Relaxed point defects in NdO2 (C2/m)

Each is one defect in a periodic cell, named by the atoms that it adds and removes. Nearby atoms may have rearranged, and its site needn't be the most stable one. Unless it was free, the lattice is the bulk crystal's, which may come from another functional.

F in place of one O atom (FNd18O35, charge -1), relaxed in r2SCAN:
54
Lattice="5.8257 4.0337 6.4521 4.2565 -6.0506 -6.4569 4.2565 6.0506 -6.4569" pbc="T T T"
O 8.647 2.041 -10.152
O 7.468 -1.993 -9.198
O 7.482 2 -9.207
Nd 6.471 4.034 -7.954
Nd 6.43 0.012 -7.92
Nd 9.762 2.013 -7.867
O 5.398 -2.014 -7.357
O 5.349 2.022 -7.397
O 8.74 4.062 -7.389
O 8.601 0.007 -7.187
O 6.457 4.025 -5.556
O 13.235 4.015 -5.554
O 6.463 -4.032 -5.548
O 6.385 0.017 -5.481
O 9.831 2.015 -5.504
Nd 5.38 -2.026 -4.956
Nd 5.335 2.041 -4.976
Nd 12.109 2.012 -4.981
Nd 8.761 4.151 -4.961
Nd 8.69 0.009 -4.895
Nd 5.485 6.046 -4.9
O 8.049 6.049 -3.885
O 7.742 -2.05 -3.68
O 4.35 0.001 -3.716
O 7.737 2.062 -3.688
O 4.374 4.013 -3.688
O 11.132 4.056 -3.707
O 6.561 -2.043 -2.752
O 3.18 -0.004 -2.775
O 6.552 2.046 -2.766
O 9.967 3.987 -2.768
O 9.969 0.002 -2.743
F 6.047 6.052 -2.555
Nd 8.887 6.056 -1.653
Nd 5.634 0.002 -1.556
Nd 8.976 -2.043 -1.495
Nd 2.218 2.007 -1.488
Nd 8.945 2.038 -1.515
Nd 5.499 4.04 -1.413
O 7.95 -0.009 -0.993
O 7.813 4.063 -0.96
O 7.819 8.048 -0.95
O 1.168 -0.003 -0.891
O 4.486 1.988 -0.924
O 5.754 -0.004 0.734
O 8.921 2.038 0.879
O 8.901 6.057 0.88
O 5.557 4.045 0.951
Nd 7.92 -0.01 1.449
Nd 4.511 1.898 1.505
Nd 7.831 4.058 1.466
O 6.876 1.993 2.736
O 6.873 6.061 2.759
O 5.724 2.066 3.693

F in place of one O atom (FNd18O35, charge -3), loosely relaxed in r2SCAN:
54
Lattice="5.8257 4.0337 6.4521 4.2565 -6.0506 -6.4569 4.2565 6.0506 -6.4569" pbc="T T T"
O 7.458 -1.98 -9.237
O 7.172 2.021 -8.811
Nd 9.496 2.023 -8.101
Nd 6.326 0.121 -7.858
Nd 6.394 3.959 -7.887
O 5.384 -2.056 -7.391
O 12.021 2.03 -7.416
O 8.719 4.119 -7.382
O 8.55 -0.046 -7.233
O 5.05 2.045 -7.211
O 9.765 2.01 -5.585
O 6.482 3.957 -5.534
O 13.228 3.988 -5.544
O 6.385 0.068 -5.445
Nd 5.465 -2.134 -4.996
Nd 12.027 2.049 -5.023
Nd 8.796 4.142 -4.994
Nd 8.688 0.031 -4.929
Nd 5.252 2.055 -4.912
Nd 5.62 6.153 -4.933
O 4.722 -4.062 -4.034
O 7.985 6.066 -4.007
O 7.749 -2.057 -3.697
O 4.347 -0.022 -3.681
O 7.793 2.063 -3.683
O 11.098 4.009 -3.685
O 4.406 4.08 -3.681
O 6.575 -2.02 -2.759
O 3.146 -0.04 -2.775
O 9.938 -0.011 -2.76
O 6.6 2.037 -2.765
O 9.925 4.034 -2.748
F 6.224 6.057 -2.417
Nd 2.274 2.002 -1.574
Nd 8.731 6.091 -1.642
Nd 8.96 -2.042 -1.469
Nd 5.716 -0.033 -1.529
Nd 8.948 2.017 -1.492
Nd 5.487 4.05 -1.436
O 8.003 -0.011 -1.007
O 4.596 1.954 -1.028
O 1.151 0.047 -0.88
O 7.803 4.044 -0.932
O 2.472 2.054 0.693
O 5.89 -0.035 0.777
O 8.95 2.03 0.906
O 5.562 4.052 0.928
O 8.778 6.072 0.989
Nd 4.644 1.859 1.434
Nd 7.832 4.03 1.486
Nd 8.154 -0.039 1.724
O 6.829 6.068 2.718
O 6.873 2.019 2.756
O 5.706 2.046 3.7

F in place of one O atom (FNd18O35, charge -2, atomic moments summing to 0.9 μB), loosely relaxed in r2SCAN:
54
Lattice="5.8257 4.0337 6.4521 4.2565 -6.0506 -6.4569 4.2565 6.0506 -6.4569" pbc="T T T"
O 8.645 2.05 -10.158
O 7.484 -2 -9.186
O 7.479 1.968 -9.215
Nd 6.355 4.037 -8.061
Nd 6.425 0.016 -7.927
Nd 9.706 2.024 -7.841
O 5.443 -2.027 -7.398
O 5.336 2.003 -7.392
O 8.686 4.072 -7.403
O 11.952 2 -7.309
O 8.592 0.003 -7.172
O 6.421 4.026 -5.581
O 6.508 -4.028 -5.534
O 6.382 0.02 -5.48
O 9.776 2.022 -5.457
O 13.247 3.992 -5.538
Nd 5.419 -2.038 -4.972
Nd 12.075 2.016 -4.956
Nd 5.326 2.051 -4.986
Nd 8.717 4.153 -4.973
Nd 8.685 0.001 -4.883
Nd 5.51 6.053 -4.898
O 8.004 6.038 -3.891
O 7.729 -2.026 -3.668
O 4.352 -0.004 -3.726
O 7.705 2.061 -3.701
O 4.387 4.017 -3.683
O 11.131 4.063 -3.706
O 3.195 0.027 -2.77
O 6.526 2.04 -2.769
O 9.953 4.008 -2.78
O 6.548 -2.043 -2.74
O 9.967 -0.012 -2.737
F 6.033 6.07 -2.53
Nd 8.858 6.104 -1.636
Nd 8.953 -2.085 -1.473
Nd 5.61 -0.001 -1.548
Nd 2.246 1.992 -1.465
Nd 8.968 2.041 -1.55
Nd 5.498 4.034 -1.403
O 7.926 0.012 -1.013
O 7.798 4.043 -0.961
O 1.163 0.016 -0.881
O 4.513 1.988 -0.891
O 5.746 -0.041 0.74
O 9.033 2.037 0.775
O 8.897 6.079 0.884
O 5.564 4.072 0.952
Nd 7.933 0.021 1.421
Nd 7.852 4.02 1.455
Nd 4.623 1.893 1.61
O 7.103 1.982 2.517
O 6.882 6.051 2.776
O 5.52 2.053 3.912

F in place of one O atom (FNd18O35, atomic moments summing to 0.9 μB), loosely relaxed in r2SCAN:
54
Lattice="5.8257 4.0337 6.4521 4.2565 -6.0506 -6.4569 4.2565 6.0506 -6.4569" pbc="T T T"
O 8.635 2.014 -10.155
O 7.465 -2.008 -9.215
O 7.467 2.008 -9.21
Nd 6.464 4.046 -7.953
Nd 6.44 -0.007 -7.934
Nd 9.797 1.995 -7.927
O 5.387 -2.028 -7.351
O 5.374 2.027 -7.388
O 8.752 4.029 -7.377
O 8.661 0.003 -7.285
O 6.459 -4.034 -5.523
O 6.406 0.007 -5.513
O 9.833 1.986 -5.546
O 6.457 4.031 -5.538
O 13.198 4.024 -5.549
Nd 5.361 -2.019 -4.953
Nd 5.354 2.027 -4.964
Nd 12.105 2.003 -4.977
Nd 8.746 4.005 -4.984
Nd 5.401 6.048 -4.961
Nd 8.702 0.002 -4.939
O 8.162 6.052 -3.927
O 7.734 -2.017 -3.687
O 4.368 0.005 -3.69
O 7.735 2.024 -3.689
O 4.382 4.038 -3.693
O 11.11 4.029 -3.71
O 6.559 -2.022 -2.757
O 3.196 0.006 -2.755
O 6.556 2.025 -2.764
O 9.951 3.984 -2.763
O 9.936 0 -2.748
F 6.31 6.052 -2.632
Nd 8.946 6.055 -1.566
Nd 8.941 -2.023 -1.494
Nd 5.58 0.002 -1.512
Nd 2.208 2.017 -1.484
Nd 8.933 2.023 -1.495
Nd 5.538 4.058 -1.469
O 7.838 4.063 -0.95
O 1.142 0.006 -0.888
O 7.863 -0.003 -0.924
O 4.496 2.025 -0.914
O 7.84 8.047 -0.948
O 5.608 0.001 0.875
O 8.907 2.028 0.904
O 5.573 4.07 0.914
O 8.92 6.054 0.893
Nd 7.861 -0.004 1.493
Nd 4.492 2.052 1.478
Nd 7.84 4.056 1.478
O 6.859 2.024 2.747
O 6.851 6.056 2.772
O 5.704 2.07 3.699

F in place of one O atom (FNd18O35, charge +1), relaxed in HSE06:
54
Lattice="5.8257 4.0337 6.4521 4.2565 -6.0506 -6.4569 4.2565 6.0506 -6.4569" pbc="T T T"
O 8.622 2.004 -10.135
O 7.473 -2.026 -9.24
O 7.481 2.02 -9.202
Nd 6.452 -0.023 -7.937
Nd 9.83 1.988 -7.943
Nd 6.46 4.054 -7.928
O 8.712 -0.004 -7.362
O 5.385 2.032 -7.393
O 5.379 -2.043 -7.338
O 8.765 4.025 -7.339
O 6.433 0.001 -5.556
O 9.86 1.94 -5.581
O 6.459 -4.031 -5.493
O 6.461 4.027 -5.521
O 13.191 4.035 -5.537
Nd 5.356 -2.006 -4.977
Nd 8.722 -0.003 -4.983
Nd 5.353 2.012 -4.997
Nd 12.116 1.991 -4.985
Nd 8.711 3.829 -4.969
Nd 5.358 6.042 -4.988
O 8.773 6.05 -4.311
O 7.727 -1.963 -3.675
O 4.38 0.008 -3.663
O 7.733 1.966 -3.68
O 4.387 4.04 -3.676
O 11.07 4.005 -3.686
O 6.56 -2 -2.786
O 3.218 0.006 -2.762
O 9.918 -0.005 -2.761
O 6.559 2.001 -2.801
O 9.934 3.942 -2.75
F 6.592 6.052 -2.763
Nd 8.916 -1.994 -1.459
Nd 5.522 0.008 -1.535
Nd 2.206 2.02 -1.461
Nd 8.921 1.996 -1.457
Nd 5.573 4.058 -1.489
Nd 8.979 6.051 -1.533
O 1.128 0.015 -0.859
O 4.503 2.039 -0.876
O 7.852 4.047 -0.941
O 7.858 8.056 -0.943
O 7.741 0.002 -0.821
O 8.916 2.016 0.924
O 5.602 4.106 0.884
O 8.936 6.043 0.862
O 5.518 0.005 1.059
Nd 4.448 2.221 1.495
Nd 7.845 4.055 1.468
Nd 7.903 -0.001 1.559
O 6.827 2.046 2.786
O 6.845 6.049 2.819
O 5.685 2.112 3.714

F in place of one O atom (FNd18O35, atomic moments summing to 0.9 μB), loosely relaxed in HSE06:
54
Lattice="5.8257 4.0337 6.4521 4.2565 -6.0506 -6.4569 4.2565 6.0506 -6.4569" pbc="T T T"
O 8.63 2.018 -10.141
O 7.471 -2.01 -9.234
O 7.471 2.012 -9.232
Nd 6.442 -0.007 -7.921
Nd 9.79 2 -7.911
Nd 6.469 4.046 -7.946
O 5.38 2.031 -7.376
O 8.746 4.034 -7.37
O 5.385 -2.027 -7.345
O 8.657 0.002 -7.274
O 9.836 1.983 -5.553
O 13.193 4.021 -5.56
O 6.462 -4.038 -5.533
O 6.409 0.004 -5.517
O 6.463 4.038 -5.546
Nd 5.357 -2.019 -4.964
Nd 5.352 2.026 -4.974
Nd 12.1 2 -4.987
Nd 8.753 4.003 -5.002
Nd 5.378 6.049 -4.983
Nd 8.698 0.004 -4.947
O 8.164 6.049 -3.911
O 7.734 -2.017 -3.674
O 4.365 0.002 -3.665
O 7.731 2.022 -3.676
O 4.38 4.035 -3.677
O 11.11 4.02 -3.689
O 6.566 -2.02 -2.778
O 3.198 0.005 -2.768
O 9.942 0.001 -2.769
O 6.56 2.024 -2.784
O 9.958 3.987 -2.774
F 6.285 6.053 -2.645
Nd 8.94 -2.023 -1.485
Nd 5.587 0.004 -1.495
Nd 2.211 2.018 -1.477
Nd 8.932 2.024 -1.487
Nd 5.537 4.054 -1.455
Nd 8.965 6.056 -1.533
O 1.136 0.005 -0.883
O 7.862 -0.002 -0.921
O 4.49 2.025 -0.908
O 7.833 4.067 -0.942
O 7.833 8.043 -0.942
O 5.615 -0.001 0.873
O 8.912 2.028 0.894
O 5.577 4.071 0.907
O 8.927 6.055 0.886
Nd 7.859 -0.002 1.477
Nd 4.494 2.048 1.458
Nd 7.842 4.057 1.467
O 6.857 2.031 2.767
O 6.854 6.055 2.791
O 5.707 2.069 3.684

F in place of one O atom (FNd18O35, charge -1), relaxed in HSE06:
54
Lattice="5.8257 4.0337 6.4521 4.2565 -6.0506 -6.4569 4.2565 6.0506 -6.4569" pbc="T T T"
O 8.637 2.052 -10.143
O 7.474 -2.005 -9.217
O 7.486 2.014 -9.225
Nd 6.428 0.008 -7.909
Nd 9.761 2.02 -7.856
Nd 6.469 4.042 -7.935
O 5.356 2.025 -7.388
O 8.733 4.065 -7.378
O 5.396 -2.018 -7.345
O 8.591 0.01 -7.192
O 6.455 4.033 -5.553
O 13.229 4.014 -5.564
O 6.46 -4.044 -5.543
O 6.379 0.015 -5.49
O 9.843 2.004 -5.523
Nd 5.374 -2.023 -4.966
Nd 5.332 2.038 -4.984
Nd 12.109 2.006 -5
Nd 8.76 4.162 -4.964
Nd 8.687 0.007 -4.923
Nd 5.465 6.041 -4.917
O 8.092 6.047 -3.881
O 7.733 -2.033 -3.66
O 4.34 0 -3.693
O 7.74 2.041 -3.664
O 4.371 4.002 -3.674
O 11.124 4.047 -3.687
O 6.557 -2.023 -2.773
O 3.175 -0.003 -2.792
O 9.977 0.001 -2.768
O 6.558 2.026 -2.784
O 9.971 3.983 -2.776
F 6.032 6.058 -2.558
Nd 8.902 6.059 -1.644
Nd 8.973 -2.039 -1.484
Nd 5.643 0.003 -1.544
Nd 2.219 2.009 -1.471
Nd 8.951 2.035 -1.503
Nd 5.497 4.04 -1.403
O 7.954 -0.007 -0.982
O 7.813 4.068 -0.963
O 7.817 8.047 -0.952
O 1.16 0.003 -0.885
O 4.479 1.989 -0.914
O 5.767 -0.005 0.726
O 8.925 2.034 0.873
O 5.57 4.052 0.934
O 8.908 6.053 0.881
Nd 7.921 -0.013 1.438
Nd 7.828 4.06 1.447
Nd 4.512 1.883 1.5
O 6.867 2.001 2.76
O 6.878 6.059 2.779
O 5.725 2.073 3.684

F in place of one O atom (FNd18O35, charge -2, atomic moments summing to 0.9 μB), relaxed in HSE06:
54
Lattice="5.8257 4.0337 6.4521 4.2565 -6.0506 -6.4569 4.2565 6.0506 -6.4569" pbc="T T T"
O 8.63 2.059 -10.15
O 7.493 -2.012 -9.205
O 7.485 1.981 -9.227
Nd 6.346 4.046 -8.047
Nd 6.426 0.01 -7.915
Nd 9.703 2.028 -7.834
O 5.443 -2.027 -7.384
O 5.348 2.007 -7.392
O 8.684 4.07 -7.393
O 11.95 1.997 -7.312
O 8.584 0.007 -7.175
O 6.422 4.037 -5.571
O 13.239 3.987 -5.554
O 6.493 -4.038 -5.532
O 6.376 0.013 -5.491
O 9.782 2.012 -5.479
Nd 5.417 -2.037 -4.98
Nd 5.329 2.048 -4.999
Nd 12.071 2.007 -4.974
Nd 8.717 4.161 -4.981
Nd 8.674 0.002 -4.905
Nd 5.486 6.051 -4.922
O 8.059 6.04 -3.881
O 7.721 -2.007 -3.651
O 4.34 -0.001 -3.698
O 7.704 2.043 -3.675
O 4.385 4.003 -3.67
O 11.127 4.043 -3.682
O 6.546 -2.019 -2.761
O 3.188 0.029 -2.783
O 9.969 -0.001 -2.766
O 6.528 2.021 -2.789
O 9.96 3.993 -2.786
F 6.012 6.072 -2.547
Nd 8.882 6.11 -1.619
Nd 8.954 -2.086 -1.468
Nd 5.618 0.001 -1.529
Nd 8.973 2.036 -1.534
Nd 2.25 1.996 -1.449
Nd 5.499 4.034 -1.395
O 7.929 0.017 -0.994
O 7.793 4.041 -0.957
O 1.154 0.022 -0.883
O 4.508 1.994 -0.888
O 5.757 -0.038 0.742
O 9.037 2.037 0.774
O 5.578 4.082 0.94
O 8.91 6.077 0.885
Nd 7.936 0.028 1.412
Nd 7.849 4.017 1.441
Nd 4.625 1.875 1.603
O 7.095 1.982 2.519
O 6.881 6.06 2.794
O 5.522 2.051 3.914

F in place of one O atom (FNd18O35, charge -3), relaxed in HSE06:
54
Lattice="5.8257 4.0337 6.4521 4.2565 -6.0506 -6.4569 4.2565 6.0506 -6.4569" pbc="T T T"
O 7.484 -2.02 -9.262
O 7.184 2.022 -8.784
Nd 9.456 2.022 -8.098
Nd 6.391 3.958 -7.879
Nd 6.316 0.124 -7.844
O 5.377 -2.059 -7.381
O 8.707 4.12 -7.381
O 8.528 -0.052 -7.239
O 5.053 2.044 -7.219
O 9.77 2 -5.605
O 6.485 3.949 -5.553
O 6.379 0.076 -5.462
O 13.21 3.998 -5.543
Nd 12.025 2.037 -5.052
Nd 5.465 -2.145 -5.007
Nd 8.676 0.034 -4.952
Nd 8.786 4.149 -5.006
Nd 5.639 6.169 -4.957
Nd 5.241 2.052 -4.93
O 4.72 -4.07 -4.054
O 7.968 6.066 -4.045
O 7.719 -2.031 -3.665
O 4.329 0.01 -3.651
O 11.08 0.021 -3.722
O 7.805 2.044 -3.655
O 11.099 4.003 -3.673
O 4.431 4.052 -3.657
O 6.551 -2.003 -2.766
O 3.128 -0.01 -2.796
O 9.943 -0.01 -2.786
O 6.615 2.016 -2.787
O 9.936 4.033 -2.77
F 6.238 6.074 -2.361
Nd 2.281 2.007 -1.557
Nd 8.738 6.09 -1.613
Nd 5.727 -0.028 -1.509
Nd 8.955 2.008 -1.476
Nd 8.965 -2.029 -1.449
Nd 5.49 4.046 -1.418
O 8 -0.01 -1.002
O 4.603 1.954 -1.012
O 7.824 8.082 -0.951
O 1.146 0.058 -0.864
O 7.803 4.043 -0.934
O 2.479 2.058 0.697
O 5.882 -0.04 0.778
O 8.956 2.026 0.913
O 5.569 4.056 0.917
O 8.778 6.069 0.973
Nd 4.648 1.841 1.423
Nd 7.828 4.037 1.471
Nd 8.172 -0.039 1.717
O 6.861 2.018 2.766
O 5.709 2.046 3.685

N in place of one O atom (NNd18O35, charge -1), loosely relaxed in r2SCAN:
54
Lattice="5.8257 4.0337 6.4521 4.2565 -6.0506 -6.4569 4.2565 6.0506 -6.4569" pbc="T T T"
O 8.627 2.049 -10.148
O 7.456 -2.014 -9.213
O 7.453 2.019 -9.217
Nd 9.881 1.963 -7.981
Nd 6.463 0.011 -7.939
Nd 6.486 4.023 -7.942
O 5.405 -2.016 -7.368
O 5.394 2.013 -7.367
O 8.763 4.046 -7.381
O 8.718 0.002 -7.347
O 6.471 -4.014 -5.551
O 6.444 0.001 -5.527
O 9.833 2.01 -5.541
O 6.458 4.017 -5.547
O 13.201 4.047 -5.527
Nd 5.383 -2.022 -4.96
Nd 8.737 0.003 -4.968
Nd 5.36 2.02 -4.977
Nd 12.108 2.027 -4.969
Nd 8.738 4.058 -4.977
Nd 5.426 6.056 -4.885
O 7.782 6.049 -3.752
O 7.772 -2.019 -3.692
O 4.392 -0.002 -3.701
O 7.765 2.021 -3.703
O 4.365 4.004 -3.698
O 11.115 4.04 -3.701
O 6.585 -2.023 -2.771
O 3.216 -0.006 -2.769
O 9.947 0.002 -2.767
O 6.582 2.021 -2.778
O 9.938 4.028 -2.771
N 6.621 6.052 -2.76
Nd 8.978 -2.016 -1.479
Nd 5.601 -0.004 -1.504
Nd 2.245 2.014 -1.491
Nd 8.957 2.015 -1.5
Nd 5.618 4.09 -1.527
Nd 8.87 6.048 -1.541
O 1.171 0 -0.93
O 7.888 -0.001 -0.93
O 4.513 2 -0.923
O 7.894 3.991 -0.89
O 7.903 8.107 -0.887
O 5.61 -0.001 0.875
O 8.933 2.009 0.914
O 5.573 4.043 0.917
O 8.906 6.048 0.906
Nd 7.862 -0.004 1.485
Nd 4.49 1.991 1.484
Nd 7.843 4.032 1.487
O 6.859 2.012 2.756
O 6.868 6.051 2.76
O 5.685 2.021 3.688

N in place of one O atom (NNd18O35, charge +1, atomic moments summing to 1.5 μB), loosely relaxed in r2SCAN:
54
Lattice="5.8257 4.0337 6.4521 4.2565 -6.0506 -6.4569 4.2565 6.0506 -6.4569" pbc="T T T"
O 8.663 1.974 -10.169
O 7.488 -2.011 -9.231
O 7.491 2.01 -9.233
Nd 6.508 4.05 -7.958
Nd 6.513 -0.014 -7.945
Nd 9.805 2.038 -7.929
O 5.413 -2.024 -7.375
O 8.788 -0.006 -7.372
O 8.779 4.031 -7.371
O 5.488 2.031 -7.322
O 13.106 4.018 -5.602
O 6.467 -0.006 -5.535
O 9.81 2.026 -5.542
O 6.491 4.098 -5.528
Nd 5.252 6.047 -5.103
Nd 5.385 -2.029 -4.977
Nd 8.738 -0.007 -4.961
Nd 12.085 2 -4.965
Nd 8.777 4.02 -4.981
Nd 5.44 2.035 -4.921
O 7.732 -2.036 -3.724
O 4.408 -0.003 -3.692
O 7.759 2.032 -3.694
O 11.103 4.04 -3.688
O 4.418 4.082 -3.689
O 7.734 6.057 -3.623
N 6.704 6.044 -2.877
O 6.575 -2.033 -2.77
O 3.232 0.002 -2.762
O 9.927 0.004 -2.77
O 6.602 2.036 -2.739
O 9.932 4.075 -2.75
Nd 8.897 -2.032 -1.547
Nd 5.598 0.006 -1.5
Nd 2.221 2.014 -1.508
Nd 8.951 2.025 -1.486
Nd 5.566 4.005 -1.46
Nd 9.082 6.053 -1.363
O 1.097 -0.007 -0.966
O 7.866 0.004 -0.928
O 4.508 2.024 -0.92
O 7.865 4.086 -0.92
O 7.842 8.005 -0.94
O 5.552 0.005 0.909
O 2.214 1.962 0.911
O 8.922 2.027 0.913
O 5.569 4.022 0.92
O 8.985 6.059 0.959
Nd 7.827 0.012 1.48
Nd 4.508 2.039 1.464
Nd 7.856 4.042 1.501
O 6.849 2.011 2.768
O 6.847 6.05 2.757
O 5.664 1.969 3.686

N in place of one O atom (NNd18O35, charge +3), loosely relaxed in r2SCAN:
54
Lattice="5.8257 4.0337 6.4521 4.2565 -6.0506 -6.4569 4.2565 6.0506 -6.4569" pbc="T T T"
O 8.673 1.936 -10.155
O 7.51 -1.978 -9.275
O 7.51 1.994 -9.279
Nd 6.514 -0.014 -7.927
Nd 9.777 2.057 -7.908
Nd 6.516 4.065 -7.944
O 5.41 -2.018 -7.386
O 8.79 -0.009 -7.377
O 8.766 4.038 -7.369
O 5.536 2.04 -7.304
O 13.045 4.002 -5.627
O 6.454 -0.012 -5.533
O 9.79 2.022 -5.539
O 6.484 4.139 -5.507
Nd 5.193 6.048 -5.156
Nd 5.371 -2.019 -4.981
Nd 8.719 -0.006 -4.958
Nd 12.039 1.992 -4.979
Nd 8.768 3.997 -4.991
Nd 5.462 2.029 -4.899
O 7.701 -2.038 -3.73
O 4.395 -0.005 -3.684
O 11.089 0.015 -3.688
O 7.745 2.033 -3.679
O 11.065 4.05 -3.657
O 4.444 4.136 -3.65
O 7.684 6.061 -3.552
N 6.667 6.052 -2.886
O 6.555 -2.036 -2.78
O 3.224 -0.005 -2.772
O 9.916 0.008 -2.783
O 9.901 4.109 -2.756
O 6.601 2.047 -2.726
Nd 8.861 -2.022 -1.574
Nd 5.581 0.011 -1.505
Nd 2.203 2.007 -1.506
Nd 8.941 2.018 -1.492
Nd 5.568 3.992 -1.42
Nd 9.134 6.057 -1.314
O 1.06 -0.017 -1.002
O 7.814 7.955 -0.972
O 7.847 0.008 -0.933
O 4.489 2.032 -0.927
O 7.867 4.132 -0.929
O 5.505 0.01 0.926
O 2.19 1.933 0.916
O 8.897 2.023 0.915
O 5.569 4.023 0.94
O 9.004 6.082 0.992
Nd 4.482 2.064 1.439
Nd 7.78 0.009 1.452
Nd 7.858 4.053 1.515
O 6.815 1.981 2.804
O 5.628 1.931 3.663

N in place of one O atom (NNd18O35, atomic moments summing to 0.7 μB), relaxed in r2SCAN:
54
Lattice="5.8257 4.0337 6.4521 4.2565 -6.0506 -6.4569 4.2565 6.0506 -6.4569" pbc="T T T"
O 8.657 2.018 -10.16
O 7.481 -2.011 -9.225
O 7.483 2.012 -9.229
Nd 6.488 0 -7.951
Nd 6.496 4.028 -7.957
Nd 9.849 2.004 -7.949
O 5.412 -2.019 -7.375
O 8.758 0 -7.356
O 5.426 2.017 -7.36
O 8.781 4.024 -7.384
O 6.479 -4.039 -5.554
O 13.184 4.038 -5.558
O 6.459 0 -5.538
O 9.825 2.023 -5.547
O 6.479 4.042 -5.548
Nd 5.391 -2.022 -4.97
Nd 8.739 -0.002 -4.964
Nd 5.392 2.024 -4.963
Nd 12.108 2.021 -4.971
Nd 8.761 4.039 -4.986
Nd 5.37 6.053 -4.986
O 7.763 -2.026 -3.709
O 4.401 -0.002 -3.703
O 7.764 2.026 -3.706
O 4.397 4.033 -3.703
O 11.112 4.04 -3.704
O 7.743 6.054 -3.699
O 6.589 -2.028 -2.775
O 3.229 -0.003 -2.765
O 9.948 0.002 -2.774
O 6.591 2.028 -2.77
O 9.936 4.043 -2.772
N 6.689 6.048 -2.813
Nd 8.957 -2.023 -1.511
Nd 5.607 -0.002 -1.512
Nd 2.238 2.018 -1.504
Nd 8.959 2.017 -1.502
Nd 5.59 4.046 -1.491
Nd 8.949 6.049 -1.478
O 1.156 -0.004 -0.942
O 7.882 -0.002 -0.931
O 4.523 2.022 -0.928
O 7.879 4.019 -0.909
O 7.878 8.076 -0.913
O 5.584 0 0.881
O 8.935 2.013 0.909
O 5.574 4.028 0.911
O 8.936 6.053 0.915
Nd 7.853 0.001 1.481
Nd 4.506 2.015 1.469
Nd 7.859 4.033 1.487
O 6.865 6.051 2.749
O 6.859 2.01 2.752
O 5.681 2.004 3.681

N in place of one O atom (NNd18O35, charge +2, atomic moments summing to 0.8 μB), loosely relaxed in r2SCAN:
54
Lattice="5.8257 4.0337 6.4521 4.2565 -6.0506 -6.4569 4.2565 6.0506 -6.4569" pbc="T T T"
O 8.713 1.975 -10.017
O 7.568 -1.971 -9.153
O 7.727 1.791 -9.037
O 9.631 0.09 -8.721
Nd 6.217 -0.057 -8.002
N 8.672 0.235 -7.955
Nd 6.477 4.059 -7.951
Nd 10.029 2.404 -7.891
O 5.377 -2.054 -7.363
O 5.369 2.006 -7.439
O 8.74 4.132 -7.348
O 6.575 -0.013 -5.644
O 9.851 1.984 -5.623
O 6.444 3.982 -5.577
O 6.462 -4.005 -5.539
O 13.265 4.031 -5.515
Nd 5.436 -1.982 -4.987
Nd 5.389 1.98 -5.032
Nd 12.172 2.008 -4.982
Nd 5.529 6.025 -4.952
Nd 8.697 4.157 -4.91
Nd 8.802 0.024 -4.838
O 11.093 4.021 -3.775
O 7.834 -2.01 -3.677
O 4.412 0.006 -3.739
O 7.786 2.029 -3.697
O 4.427 3.987 -3.664
O 7.727 6.048 -3.737
O 6.648 -1.889 -2.791
O 3.241 0.009 -2.806
O 6.609 1.92 -2.796
O 9.957 3.985 -2.791
O 9.985 -0.001 -2.748
Nd 8.931 6.061 -1.601
Nd 9.07 -1.994 -1.462
Nd 5.607 0.009 -1.511
Nd 2.26 2.002 -1.481
Nd 8.958 1.969 -1.48
Nd 5.677 3.739 -1.532
O 7.888 4.006 -0.97
O 1.234 0 -0.885
O 7.913 -0.023 -0.909
O 4.512 1.952 -0.878
O 7.952 8.11 -0.928
O 5.538 4.142 0.774
O 5.665 0.002 0.858
O 8.97 1.999 0.931
O 8.936 6.042 0.865
Nd 7.874 -0.019 1.429
Nd 7.857 4.042 1.46
Nd 4.471 1.91 1.562
O 6.906 1.997 2.738
O 6.888 6.068 2.762
O 5.748 2.044 3.69
